Relaxed structures from a DFT study of the intrinsic stacking fault on (111) in a random zinc-blende GaAs0.5Sb0.5 alloy

They can include metastable forms and reference structures, such as a clean host or a free molecule. Learned potentials proposed many of the starting structures, and made any amorphous part.

The alloy (36 As, 72 Ga and 36 Sb atoms), relaxed in r2SCAN:
144
Lattice="12.5159 -7.2261 0 0 14.4521 0 -2.086 1.2043 20.4727" pbc="T T T"
Ga 10.4 -1.056 0.336
Ga 8.206 2.358 0.322
Ga 0.15 9.562 0.308
Ga 2.255 -1.26 0.359
Ga 0.141 2.468 0.388
Ga 8.348 -4.771 0.451
Ga 6.249 -1.06 0.475
Ga 4.128 2.403 0.461
Ga 1.99 5.943 0.538
Ga 6.193 5.889 0.485
Ga 4.117 9.674 0.503
Ga 10.484 6.012 0.572
Sb 2.154 -1.191 2.996
As 6.193 -1.164 2.985
Sb 10.423 -1.179 2.993
Sb 0.046 2.428 3.041
As 4.144 2.441 2.983
Sb 8.256 2.426 2.953
As 6.185 5.997 2.977
As 10.399 6.027 3.046
Sb 0.081 9.593 2.95
As 4.205 9.587 2.99
Sb 8.299 9.627 3.049
As 2.138 6.002 3.059
Ga 6.135 -3.539 3.791
Ga 6.107 3.675 3.775
Ga 10.442 3.669 3.766
Ga 8.263 7.096 3.78
Ga 4.192 7.217 3.849
Ga 2.238 10.782 3.792
Ga 8.217 -0.046 3.854
Ga 4.261 0.12 3.893
Ga 2.196 3.671 3.932
Ga -0.072 14.392 3.9
Ga 10.423 -3.603 3.978
Ga 0.107 7.146 3.955
Sb 6.233 -3.596 6.429
As 10.506 -3.588 6.444
As 0.034 0.077 6.366
As 4.155 0.074 6.385
As 2.093 3.64 6.42
Sb 6.155 3.609 6.403
Sb 10.482 3.614 6.389
As 0.064 7.127 6.436
As 4.135 7.167 6.38
Sb 8.321 7.265 6.401
Sb 2.11 10.829 6.38
Sb 8.335 -0.046 6.478
Ga 2.098 1.251 7.131
Ga 10.54 -5.938 7.179
Ga 4.149 -2.244 7.242
Ga 8.322 4.804 7.243
Ga 2.108 8.311 7.183
Ga 0.042 12.213 7.208
Ga 10.576 1.125 7.267
Ga 0.04 4.767 7.258
Ga 4.053 4.858 7.335
Ga 6.091 8.378 7.34
Ga 8.458 -2.522 7.351
Ga 6.146 1.162 7.367
As 10.43 1.108 9.734
Sb 10.413 -5.937 9.816
As 8.381 -2.412 9.818
Sb 2.119 1.241 9.797
As 6.257 1.211 9.833
As -0.004 4.783 9.759
As 4.144 4.807 9.832
Sb 8.276 4.798 9.835
Sb 2.119 8.33 9.803
As 6.211 8.426 9.844
Sb 0.039 12.027 9.827
Sb 4.218 -2.374 9.858
Ga 10.472 -1.242 10.526
Ga 8.37 2.268 10.527
Ga 6.392 -1.131 10.601
Ga 2.044 5.847 10.617
Ga -0.091 9.503 10.598
Ga 4.265 2.464 10.71
Ga 10.425 6.041 10.659
Ga 6.113 6.08 10.676
Ga 4.241 9.595 10.748
Ga 8.211 9.7 10.674
Ga 0.026 2.514 10.757
Ga 2.116 -1.173 10.867
As 6.182 6.062 13.145
Sb 10.442 -1.258 13.163
Sb 6.223 -1.22 13.23
As 0.052 2.383 13.25
As 4.106 2.43 13.218
Sb 8.286 2.428 13.154
Sb 2.09 5.962 13.244
Sb 0.05 9.628 13.226
As 8.287 9.622 13.159
As 4.211 9.651 13.234
As 2.128 -1.146 13.33
Sb 10.452 6.097 13.26
Ga 8.205 7.276 13.912
Ga 10.433 -3.775 13.951
Ga 6.096 3.697 13.973
Ga 4.226 7.29 13.983
Ga 8.338 0.001 14.096
Ga 0.121 0.057 14.147
Ga 4.119 0.105 14.117
Ga 10.427 3.624 14.084
Ga 6.265 10.738 14.084
Ga 2.207 10.918 14.087
Ga 2.071 3.518 14.174
Ga -0.003 7.192 14.221
Sb 8.331 7.281 16.531
Sb 10.485 -3.637 16.575
As 0.136 0.011 16.645
As 4.106 0.012 16.614
Sb 6.16 3.597 16.615
Sb 4.123 7.25 16.608
As 6.184 10.837 16.565
As 2.12 10.888 16.573
Sb 8.336 -0.022 16.691
As 2.062 3.563 16.684
Sb 10.514 3.593 16.695
As 0.032 7.211 16.689
Ga 4.153 -2.38 17.343
Ga 8.237 -2.534 17.377
Ga 8.32 4.831 17.449
Ga 10.58 8.336 17.399
Ga 1.989 8.544 17.4
Ga 6.116 1.126 17.538
Ga 2.115 1.222 17.54
Ga 0.104 4.865 17.538
Ga 6.231 8.544 17.479
Ga 0.169 12.121 17.489
Ga 10.545 1.103 17.609
Ga 4.019 4.786 17.574
Sb 8.384 -2.368 19.994
Sb 4.142 -2.325 20.01
Sb -1.996 1.176 20.031
As 6.195 1.227 20.03
As 0.079 12.047 20.006
As 2.13 1.258 20.051
As 0.06 4.843 20.064
As 4.073 4.763 20.071
Sb 8.347 4.775 20.064
As -2.047 8.389 20.083
Sb 2.004 8.418 20.057
Sb 6.243 8.399 20.106

The alloy (36 As, 72 Ga and 36 Sb atoms), relaxed in r2SCAN:
144
Lattice="12.5159 -7.2261 0 0 14.4521 0 0 -2.4087 20.4716" pbc="T T T"
Ga 10.385 -1.05 0.308
Ga 2.25 -1.266 0.395
Ga 0.148 2.457 0.361
Ga 1.977 5.913 0.351
Ga 10.497 6.032 0.413
Ga 0.137 9.59 0.443
Ga 4.097 9.708 0.377
Ga 6.246 -1.07 0.488
Ga 4.147 2.398 0.494
Ga 8.198 2.365 0.463
Ga 6.213 5.872 0.496
Ga 8.312 -4.777 0.614
Sb 10.36 -1.151 2.944
Sb 2.15 -1.216 3.046
As 6.243 -1.143 2.998
Sb 0.03 2.409 3.008
As 4.232 2.405 3.038
As 8.26 2.404 2.961
As 6.289 5.933 2.99
Sb 2.116 5.958 2.978
Sb 10.41 6.01 3.021
As 0 9.633 2.963
Sb 4.202 9.668 3.006
As 8.272 -4.796 3.078
Ga 10.373 3.474 3.73
Ga 4.308 7.158 3.734
Ga 10.331 -3.648 3.829
Ga 8.207 0.085 3.776
Ga 0.009 7.309 3.794
Ga 8.228 7.257 3.8
Ga 6.326 -3.479 3.897
Ga 4.284 0.072 3.922
Ga 6.276 3.594 3.879
Ga 1.995 10.767 3.935
Ga 0.012 -0.011 3.984
Ga 2.205 3.52 3.981
Sb 4.193 7.215 6.34
As 6.231 -3.536 6.386
As 0.082 0.017 6.448
As 4.175 0.032 6.416
Sb 8.246 0.005 6.404
As 6.221 3.546 6.398
Sb 10.415 3.643 6.368
Sb 0.051 7.241 6.409
Sb 8.323 7.225 6.434
As 2.107 10.913 6.39
Sb 10.434 -3.652 6.462
As 2.159 3.511 6.454
Ga 4.176 -2.356 7.132
Ga 4.199 4.708 7.186
Ga 2.138 8.595 7.22
Ga 6.231 8.588 7.222
Ga 0.099 12.124 7.189
Ga 10.548 -6.131 7.339
Ga 8.236 -2.449 7.349
Ga 2.127 1.152 7.268
Ga 6.137 1.239 7.341
Ga 10.406 1.2 7.256
Ga 0.152 4.744 7.267
Ga 8.188 4.751 7.339
As 0.001 4.728 9.734
As 10.465 -6.021 9.811
Sb 4.2 -2.365 9.797
As 8.343 -2.398 9.817
As 2.078 1.175 9.767
As 6.228 1.196 9.837
Sb 10.361 1.191 9.845
Sb 4.204 4.725 9.805
As 8.298 4.81 9.843
Sb 12.494 4.908 9.821
Sb 2.127 8.417 9.838
Sb 6.303 8.465 9.843
Ga 10.453 -1.346 10.525
Ga 0.037 2.378 10.526
Ga 8.476 -4.74 10.588
Ga 4.128 2.238 10.62
Ga 1.996 5.893 10.607
Ga 6.353 -1.15 10.704
Ga 12.511 2.434 10.663
Ga 8.2 2.467 10.679
Ga 6.328 5.984 10.748
Ga 10.293 6.087 10.674
Ga 2.109 -1.095 10.764
Ga 4.21 9.669 10.862
As 8.274 2.443 13.144
Sb 8.309 -4.833 13.221
As 6.199 -1.189 13.21
Sb 10.371 -1.199 13.155
Sb 4.174 2.348 13.248
Sb 0.009 2.357 13.164
Sb 2.141 6.012 13.234
As 6.298 6.033 13.236
As 10.372 5.999 13.158
As 2.138 -1.229 13.255
Sb 0.023 9.714 13.262
As 4.225 9.691 13.324
Ga 12.51 -7.385 13.944
Ga 10.289 3.655 13.936
Ga 8.185 0.08 13.966
Ga 6.318 3.667 13.98
Ga 10.419 -3.623 14.117
Ga 6.21 -3.508 14.122
Ga 12.51 0.013 14.064
Ga 8.354 7.125 14.067
Ga 4.296 7.309 14.096
Ga 2.218 10.893 14.134
Ga 4.168 -0.1 14.167
Ga 2.079 3.578 14.232
As 8.273 7.234 16.543
As 6.194 -3.594 16.625
Sb 0.038 -0.016 16.564
Sb 8.245 -0.017 16.609
Sb 6.217 3.626 16.603
Sb 10.406 3.66 16.564
As 4.206 7.287 16.584
As 2.233 10.85 16.627
Sb 10.411 -3.64 16.721
As 4.165 -0.057 16.677
As 2.111 3.6 16.698
Sb 0.074 7.216 16.669
Ga 6.259 8.465 17.339
Ga 10.307 -6.156 17.417
Ga 4.09 4.928 17.376
Ga 0.165 11.953 17.359
Ga 2.197 1.228 17.5
Ga 10.4 1.192 17.472
Ga 8.3 4.961 17.478
Ga 2.229 8.514 17.478
Ga 8.194 -2.468 17.561
Ga 4.2 -2.394 17.553
Ga 6.118 1.165 17.593
Ga 0.102 4.747 17.605
Sb 10.432 -6.004 20.047
Sb 6.258 -5.937 20.004
As 2.16 1.184 20.007
Sb 4.114 4.803 20.018
As 2.117 8.451 19.998
Sb 0.125 12.021 19.978
As 4.212 -2.361 20.076
As 8.266 -2.358 20.059
As 6.173 1.137 20.102
Sb 10.417 1.132 20.094
As 0.015 4.819 20.076
Sb 8.309 4.825 20.105

The alloy (36 As, 72 Ga and 36 Sb atoms), relaxed in r2SCAN:
144
Lattice="12.5159 -7.2261 0 0 14.4521 0 2.086 1.2043 20.4729" pbc="T T T"
Ga 0.16 2.478 0.33
Ga 0.142 9.581 0.304
Ga 6.259 -1.049 0.352
Ga 4.136 2.404 0.359
Ga 1.982 5.926 0.371
Ga 4.106 9.67 0.357
Ga 10.378 -1.05 0.453
Ga 8.202 2.366 0.484
Ga 2.248 13.189 0.476
Ga 6.205 5.885 0.55
Ga 10.46 6.015 0.559
Ga 8.335 9.643 0.603
Sb 12.496 2.431 2.939
Sb 12.509 -4.823 2.96
Sb 6.293 -1.155 2.99
As 10.359 -1.153 2.972
Sb 4.185 2.413 3.026
As 8.303 2.441 2.994
Sb 2.075 5.986 3.015
As 10.387 6.027 3.025
Sb 4.214 9.6 2.982
As 2.091 13.234 2.984
As 6.323 5.995 3.068
As 8.38 9.588 3.061
Ga 10.305 3.667 3.727
Ga 10.346 -3.539 3.766
Ga 12.399 -0.048 3.834
Ga 12.49 7.111 3.752
Ga 6.388 10.803 3.77
Ga 2.108 10.919 3.828
Ga 4.082 -0.059 3.919
Ga 8.423 0.121 3.896
Ga 6.348 3.661 3.926
Ga 4.274 7.131 3.937
Ga 8.371 7.214 3.887
Ga 2.069 3.59 4.025
Sb 10.426 -3.599 6.411
As 4.198 0.079 6.381
As 8.325 0.069 6.385
As 6.253 3.632 6.417
Sb 10.332 3.602 6.37
As 4.233 7.125 6.425
As 8.306 7.163 6.4
Sb 12.514 7.274 6.382
Sb 6.274 10.84 6.365
Sb 2.137 10.856 6.434
Sb 12.509 -0.046 6.465
As 2.159 3.625 6.477
Ga 6.266 1.247 7.133
Ga 8.328 -2.254 7.223
Ga 2.197 1.282 7.212
Ga 12.478 4.816 7.239
Ga 6.272 8.318 7.177
Ga 4.22 12.221 7.232
Ga 4.21 4.768 7.262
Ga 8.226 4.843 7.321
Ga 2.23 8.349 7.264
Ga 10.275 8.378 7.327
Ga 12.631 -2.517 7.36
Ga 10.321 1.162 7.356
As 2.082 8.332 9.733
Sb 8.389 -2.378 9.844
As 12.548 -2.41 9.825
Sb 6.285 1.242 9.8
As 10.426 1.211 9.823
Sb 2.066 1.287 9.84
As 4.163 4.785 9.762
As 8.315 4.802 9.822
Sb 12.438 4.799 9.83
Sb 6.283 8.334 9.799
As 10.381 8.426 9.834
Sb 4.21 12.033 9.846
Ga 12.539 2.267 10.522
Ga 2.124 5.983 10.532
Ga 10.557 -1.13 10.596
Ga 6.216 5.848 10.611
Ga 4.075 9.506 10.601
Ga 12.377 -4.754 10.674
Ga 8.437 2.461 10.704
Ga 10.283 6.08 10.669
Ga 8.411 9.595 10.743
Ga 2.07 13.262 10.667
Ga 4.197 2.519 10.769
Ga 6.297 -1.172 10.871
As 10.364 6.062 13.136
As 12.46 -4.837 13.157
Sb 10.393 -1.221 13.227
As 8.288 2.427 13.21
Sb 12.464 2.422 13.152
Sb 2.1 5.963 13.169
Sb 6.266 5.966 13.24
Sb 4.225 9.636 13.227
As 8.387 9.652 13.233
As 6.312 -1.14 13.334
As 4.227 2.394 13.261
Sb 2.104 13.321 13.266
Ga 12.377 7.275 13.931
Ga 2.077 3.446 13.964
Ga 10.274 3.697 13.958
Ga 8.408 7.286 13.971
Ga 10.445 -3.716 14.076
Ga 12.508 -0.008 14.095
Ga 4.293 0.059 14.126
Ga 8.301 0.109 14.134
Ga 2.082 10.85 14.092
Ga 6.382 10.924 14.092
Ga 6.261 3.521 14.172
Ga 4.168 7.201 14.215
As 10.367 -3.615 16.556
As 4.299 0.012 16.617
As 8.289 0.016 16.637
Sb 2.113 3.58 16.59
Sb 10.333 3.6 16.599
Sb 8.309 7.242 16.593
Sb 12.495 7.283 16.559
As 6.292 10.894 16.578
Sb 12.497 -0.029 16.694
As 6.254 3.562 16.678
As 4.189 7.222 16.678
Sb 2.154 10.828 16.704
Ga 8.348 -2.39 17.337
Ga 12.389 -2.526 17.434
Ga 2.243 1.098 17.418
Ga 6.175 8.531 17.363
Ga 6.267 1.208 17.525
Ga 12.47 4.829 17.472
Ga 4.273 4.855 17.468
Ga 10.393 8.56 17.493
Ga 4.328 12.136 17.477
Ga 10.306 1.152 17.555
Ga 8.216 4.789 17.589
Ga 2.172 8.337 17.608
Sb 8.356 -2.345 19.995
As 6.271 1.24 20.029
As 4.237 4.826 19.96
Sb 6.205 8.393 20.005
As 4.228 12.078 19.993
Sb 12.519 -2.368 20.071
Sb 2.182 1.162 20.058
As 10.394 1.269 20.055
As 8.278 4.769 20.099
Sb 12.491 4.767 20.093
As 2.083 8.4 20.082
Sb 10.396 8.408 20.125

The alloy (36 As, 72 Ga and 36 Sb atoms), relaxed in r2SCAN:
144
Lattice="12.5159 -7.2261 0 0 14.4521 0 0 -2.4087 20.4705" pbc="T T T"
Ga 10.415 1.038 0.276
Ga 2.234 1.286 0.335
Ga 0.176 4.85 0.304
Ga 1.986 8.541 0.308
Ga 10.48 -6.042 0.426
Ga 4.069 -2.308 0.355
Ga 6.241 1.182 0.445
Ga 8.322 -2.301 0.502
Ga 4.178 4.703 0.493
Ga 8.193 4.707 0.484
Ga 6.222 8.484 0.537
Ga 0.108 11.992 0.52
Sb 10.357 1.199 2.914
Sb 2.098 8.494 2.936
Sb 10.393 -6.073 3.035
Sb 4.188 -2.375 3.011
As 8.283 -2.418 2.991
Sb 2.16 1.226 2.997
As 6.256 1.228 2.969
Sb 0.043 4.798 2.951
As 4.246 4.775 3.011
As 8.245 4.785 2.97
As 12.498 4.83 3.024
As 6.276 8.421 3.006
Ga 10.365 3.73 3.724
Ga 4.266 7.176 3.698
Ga 10.329 -3.557 3.817
Ga 8.203 -0.062 3.769
Ga 12.505 0.02 3.819
Ga 8.218 7.115 3.777
Ga 6.325 -3.69 3.875
Ga 0.036 -0.069 3.922
Ga 4.311 0.08 3.947
Ga 6.28 3.562 3.872
Ga 1.996 10.929 3.935
Ga 2.207 3.671 3.96
Sb 4.177 7.215 6.323
As 6.234 -3.581 6.384
As 0.093 0.009 6.415
As 4.181 0.028 6.441
Sb 8.236 -0.025 6.405
As 6.219 3.542 6.409
Sb 10.41 3.704 6.378
Sb 0.048 7.235 6.434
Sb 8.322 7.194 6.427
As 2.116 10.95 6.404
Sb 10.439 -3.636 6.463
As 2.146 3.542 6.451
Ga 4.195 -2.363 7.152
Ga 2.125 1.164 7.248
Ga 10.392 1.223 7.209
Ga 4.194 4.712 7.19
Ga 2.134 8.614 7.207
Ga 6.229 8.557 7.227
Ga 0.107 12.143 7.221
Ga 10.552 -6.138 7.305
Ga 6.141 1.237 7.349
Ga 0.148 4.75 7.311
Ga 8.231 -2.473 7.361
Ga 8.176 4.748 7.384
As 10.469 -6.024 9.789
As 12.513 -2.502 9.766
Sb 4.21 -2.369 9.815
As 8.339 -2.409 9.826
As 2.075 1.179 9.752
As 6.234 1.19 9.843
Sb 10.354 1.201 9.81
Sb 4.203 4.729 9.808
Sb 12.497 4.912 9.843
Sb 2.128 8.422 9.827
Sb 6.302 8.447 9.847
As 8.294 4.806 9.878
Ga 10.446 -1.333 10.516
Ga 0.035 2.368 10.536
Ga 8.478 -4.754 10.581
Ga 4.127 2.238 10.606
Ga 1.996 5.901 10.61
Ga 6.359 -1.151 10.72
Ga 12.506 2.429 10.653
Ga 8.203 2.459 10.697
Ga 10.294 6.096 10.681
Ga 2.115 -1.086 10.765
Ga 6.323 5.98 10.773
Ga 4.211 9.662 10.868
Sb 10.369 -1.182 13.148
Sb 8.309 -4.838 13.213
As 6.207 -1.185 13.225
Sb 0.013 2.356 13.175
Sb 4.177 2.351 13.233
As 8.278 2.44 13.162
Sb 2.138 6.026 13.236
As 10.376 6.014 13.166
As 2.14 -1.215 13.257
As 6.294 6.037 13.258
Sb 0.02 9.717 13.252
As 4.222 9.692 13.331
Ga 10.294 3.666 13.926
Ga -0.001 -0.157 13.974
Ga 8.191 0.078 13.998
Ga 6.315 3.666 13.982
Ga 10.415 -3.615 14.092
Ga 6.214 -3.513 14.118
Ga 12.505 0.021 14.075
Ga 8.355 7.127 14.084
Ga 4.288 7.311 14.113
Ga 2.21 10.902 14.123
Ga 4.174 -0.092 14.167
Ga 2.09 3.586 14.22
As 6.198 -3.614 16.617
Sb 0.049 -0.019 16.602
Sb 8.258 -0.036 16.646
Sb 6.211 3.613 16.603
Sb 10.413 3.671 16.55
As 8.275 7.224 16.56
As 4.187 7.283 16.603
As 2.221 10.859 16.615
Sb 10.41 -3.641 16.693
As 4.173 -0.055 16.672
As 2.125 3.606 16.687
Sb 0.064 7.219 16.682
Ga 6.247 8.444 17.339
Ga 10.311 -6.142 17.414
Ga 4.098 4.925 17.401
Ga 0.161 11.946 17.395
Ga 4.202 -2.399 17.514
Ga 2.218 1.248 17.498
Ga 10.401 1.224 17.479
Ga 8.297 4.937 17.468
Ga 2.209 8.538 17.479
Ga 8.197 -2.509 17.571
Ga 6.127 1.156 17.595
Ga 0.103 4.73 17.566
Sb 10.445 -5.979 20.029
As 4.213 -2.371 20.004
As 2.184 1.212 19.99
As 0.033 4.801 20.011
Sb 4.129 4.8 20.043
As 2.097 8.486 19.984
Sb 6.231 8.496 19.988
Sb 0.109 12.015 20.013
As 8.275 -2.413 20.057
As 6.183 1.124 20.09
Sb 10.425 1.169 20.088
Sb 8.307 4.796 20.077

The alloy (36 As, 72 Ga and 36 Sb atoms), relaxed in r2SCAN:
144
Lattice="12.5159 -7.2261 0 0 14.4521 0 2.086 1.2043 20.4733" pbc="T T T"
Ga 4.065 -2.298 0.301
Ga 10.413 1.028 0.283
Ga 2.24 1.296 0.314
Ga 0.173 4.851 0.298
Ga 1.998 8.511 0.326
Ga 10.45 8.409 0.412
Ga 8.331 -2.276 0.501
Ga 6.26 1.186 0.469
Ga 4.179 4.722 0.506
Ga 8.195 4.722 0.511
Ga 0.096 11.978 0.471
Ga 6.213 8.447 0.574
Sb 12.561 -2.414 2.946
Sb 10.362 1.184 2.927
Sb 4.185 12.084 2.931
As 8.305 -2.38 2.988
Sb 2.168 1.247 2.968
As 6.29 1.235 3.005
As 4.25 4.806 3.033
As 8.254 4.805 3.006
As 12.482 4.812 2.958
Sb 10.361 8.383 3.016
Sb 2.111 8.45 2.965
As 6.267 8.366 3.055
Ga 10.366 3.709 3.715
Ga 6.33 10.754 3.716
Ga 10.341 -3.558 3.8
Ga 12.541 7.148 3.784
Ga 1.994 10.921 3.82
Ga 8.235 -0.042 3.89
Ga 12.499 0.019 3.868
Ga 4.316 0.075 3.895
Ga 6.273 3.59 3.879
Ga 2.216 3.698 3.945
Ga 8.235 7.117 3.907
Ga 4.256 7.165 3.889
Sb 6.27 10.826 6.336
Sb 10.42 -3.604 6.445
As 8.279 0.038 6.394
As 4.243 0.105 6.376
As 2.182 3.649 6.43
As 6.236 3.614 6.402
Sb 10.345 3.618 6.368
As 4.218 7.125 6.408
As 8.278 7.143 6.425
Sb 12.526 7.28 6.416
Sb 2.128 10.857 6.437
Sb 12.53 -0.037 6.494
Ga 8.31 -2.271 7.247
Ga 2.224 1.306 7.184
Ga 6.27 1.254 7.189
Ga 6.251 8.313 7.179
Ga 4.227 12.23 7.201
Ga 12.647 -2.521 7.349
Ga 10.306 1.155 7.316
Ga 4.213 4.773 7.265
Ga 8.212 4.826 7.316
Ga 12.485 4.82 7.273
Ga 2.242 8.359 7.297
Ga 10.266 8.365 7.343
As 12.56 -2.411 9.818
Sb 6.293 1.249 9.839
As 10.42 1.21 9.796
Sb 2.078 1.304 9.819
As 4.167 4.791 9.764
As 8.315 4.791 9.82
As 2.091 8.34 9.758
Sb 6.277 8.34 9.8
Sb 4.212 12.037 9.824
Sb 8.384 -2.387 9.862
Sb 12.442 4.804 9.856
As 10.379 8.42 9.851
Ga 12.529 2.263 10.519
Ga 2.129 5.987 10.541
Ga 10.562 -1.13 10.578
Ga 6.219 5.85 10.602
Ga 4.08 9.518 10.615
Ga 12.383 -4.754 10.675
Ga 8.448 2.46 10.722
Ga 10.277 6.074 10.681
Ga 2.082 13.279 10.654
Ga 4.197 2.528 10.78
Ga 8.407 9.587 10.759
Ga 6.29 -1.177 10.877
Sb 12.447 2.418 13.15
As 12.462 -4.835 13.162
Sb 10.394 -1.224 13.211
As 8.29 2.422 13.227
Sb 2.098 5.968 13.178
Sb 6.262 5.962 13.228
As 10.355 6.053 13.151
Sb 4.22 9.639 13.24
As 8.376 9.643 13.248
As 6.303 -1.15 13.339
As 4.223 2.394 13.27
Sb 2.106 13.331 13.254
Ga 12.375 7.273 13.926
Ga 2.082 3.455 13.976
Ga 10.27 3.692 13.992
Ga 8.397 7.276 13.98
Ga 10.439 -3.715 14.071
Ga 12.5 -0.007 14.101
Ga 4.294 0.06 14.14
Ga 8.299 0.094 14.125
Ga 2.067 10.859 14.068
Ga 6.376 10.921 14.113
Ga 6.26 3.524 14.167
Ga 4.175 7.199 14.219
As 10.365 -3.611 16.55
As 4.309 0.022 16.631
As 8.286 -0.005 16.625
Sb 2.138 3.602 16.603
Sb 10.337 3.584 16.64
Sb 8.297 7.225 16.6
Sb 12.499 7.286 16.552
As 6.28 10.9 16.603
Sb 12.499 -0.024 16.7
As 6.263 3.57 16.673
As 4.212 7.228 16.686
Sb 2.143 10.838 16.676
Ga 12.398 -2.526 17.415
Ga 8.342 -2.403 17.358
Ga 2.246 1.116 17.399
Ga 6.188 8.543 17.391
Ga 6.296 1.226 17.511
Ga 12.477 4.836 17.478
Ga 4.307 4.872 17.499
Ga 10.378 8.553 17.456
Ga 4.294 12.141 17.477
Ga 10.283 1.113 17.562
Ga 8.214 4.773 17.614
Ga 2.191 8.353 17.567
Sb 8.328 -2.362 20.015
Sb 12.527 -2.364 20.028
Sb 2.186 1.182 20.016
As 10.362 1.209 20.046
As 6.312 1.258 19.995
As 4.276 4.837 19.991
As 2.119 8.414 20.014
Sb 6.22 8.41 20.031
As 4.182 12.076 19.979
As 8.271 4.743 20.119
Sb 12.492 4.771 20.086
Sb 10.377 8.404 20.065

The alloy (36 As, 72 Ga and 36 Sb atoms), relaxed in r2SCAN:
144
Lattice="12.5159 -7.2261 0 0 14.4521 0 -2.086 1.2043 20.4734" pbc="T T T"
Ga 4.075 -2.299 0.313
Ga 10.428 1.025 0.296
Ga 2.236 1.295 0.334
Ga 0.166 4.861 0.335
Ga 10.477 -6.024 0.445
Ga 6.249 1.169 0.426
Ga 1.987 8.504 0.351
Ga 8.338 -2.3 0.51
Ga 4.164 4.73 0.481
Ga 8.205 4.715 0.47
Ga 6.193 8.463 0.533
Ga 0.098 11.999 0.471
Sb 4.203 -2.372 2.949
As 6.268 1.206 2.938
Sb 10.382 1.171 2.944
As 8.264 4.791 2.95
As 8.307 -2.416 3.003
Sb 2.165 1.241 2.997
Sb 0.035 4.82 2.999
As 4.229 4.812 2.997
Sb 2.089 8.432 2.999
As 6.232 8.387 3.002
As -0.035 12.066 2.956
Sb 10.385 8.402 3.057
Ga 6.256 3.565 3.732
Ga 10.383 3.709 3.701
Ga 8.214 -0.06 3.801
Ga 8.197 7.13 3.756
Ga 6.333 10.737 3.779
Ga 1.99 10.929 3.779
Ga 10.341 -3.542 3.916
Ga 4.318 0.07 3.919
Ga 4.265 7.163 3.887
Ga 0.036 14.378 3.885
Ga 2.217 3.697 3.962
Ga -0.023 7.236 3.995
As 10.49 -3.571 6.411
As 0.061 0.079 6.37
As 4.168 0.063 6.41
Sb 6.176 3.585 6.381
Sb 10.482 3.636 6.354
As 4.143 7.153 6.416
Sb 8.306 7.274 6.395
Sb 6.275 10.811 6.43
Sb 2.075 10.858 6.38
Sb 8.337 -0.049 6.454
As 2.085 3.642 6.451
As 0.033 7.149 6.472
Ga 10.542 -5.928 7.145
Ga 4.169 -2.269 7.208
Ga 2.11 1.249 7.159
Ga 8.323 4.808 7.233
Ga 2.101 8.324 7.169
Ga 0.025 12.229 7.244
Ga 10.552 1.153 7.282
Ga 0.021 4.776 7.258
Ga 4.067 4.841 7.336
Ga 8.464 -2.518 7.366
Ga 6.162 1.152 7.375
Ga 6.095 8.361 7.391
As 10.417 1.123 9.747
Sb 10.415 -5.925 9.793
Sb 4.224 -2.391 9.836
As 8.384 -2.405 9.829
Sb 2.121 1.245 9.818
As 6.261 1.21 9.837
As -0.013 4.789 9.758
As 4.155 4.798 9.833
Sb 8.276 4.802 9.828
Sb 2.117 8.341 9.794
As 6.21 8.421 9.882
Sb 0.021 12.037 9.853
Ga 10.471 -1.231 10.533
Ga 8.363 2.276 10.541
Ga 6.388 -1.134 10.596
Ga 2.047 5.85 10.595
Ga -0.094 9.508 10.603
Ga 4.273 2.46 10.721
Ga 6.12 6.069 10.691
Ga 10.41 6.061 10.663
Ga 8.219 9.701 10.679
Ga 0.021 2.52 10.763
Ga 4.237 9.594 10.769
Ga 2.128 -1.181 10.859
Sb 10.447 -1.255 13.171
Sb 6.224 -1.225 13.223
As 4.12 2.423 13.227
Sb 8.285 2.425 13.166
Sb 2.096 5.963 13.225
As 6.194 6.049 13.159
Sb 0.056 9.632 13.23
As 8.298 9.617 13.164
As 2.139 -1.15 13.326
As 0.054 2.39 13.257
Sb 10.447 6.107 13.26
As 4.21 9.647 13.254
Ga 8.204 7.276 13.94
Ga 10.431 -3.77 13.966
Ga 6.1 3.689 14
Ga 4.232 7.277 13.982
Ga 8.334 -0.007 14.1
Ga 0.126 0.056 14.13
Ga 4.127 0.097 14.126
Ga 10.426 3.633 14.071
Ga 6.275 10.736 14.077
Ga 2.205 10.925 14.108
Ga 2.085 3.523 14.162
Ga 0.006 7.196 14.217
Sb 10.478 -3.623 16.593
As 0.131 0.016 16.624
As 4.109 0.002 16.624
Sb 6.159 3.58 16.647
Sb 4.126 7.231 16.605
Sb 8.321 7.285 16.563
As 6.193 10.842 16.555
As 2.102 10.905 16.598
Sb 8.326 -0.024 16.698
As 2.079 3.57 16.67
Sb 10.494 3.607 16.678
As 0.036 7.222 16.682
Ga 4.167 -2.396 17.344
Ga 10.588 -6.107 17.391
Ga 8.228 -2.526 17.415
Ga 2.008 8.547 17.379
Ga 2.111 1.224 17.505
Ga 8.31 4.827 17.472
Ga 0.124 4.869 17.505
Ga 6.209 8.56 17.475
Ga 0.121 12.14 17.493
Ga 6.114 1.107 17.571
Ga 10.535 1.121 17.568
Ga 4.033 4.775 17.606
Sb 4.157 -2.351 19.995
Sb 8.366 -2.361 20.032
Sb -1.982 1.193 20.009
As 10.467 1.183 20.017
As 2.124 1.252 19.986
As 0.087 4.835 20.002
Sb 2.033 8.415 20.014
As 0.013 12.074 20.001
As 6.201 1.196 20.057
As 4.092 4.742 20.103
Sb 8.336 4.764 20.078
Sb 6.22 8.421 20.085
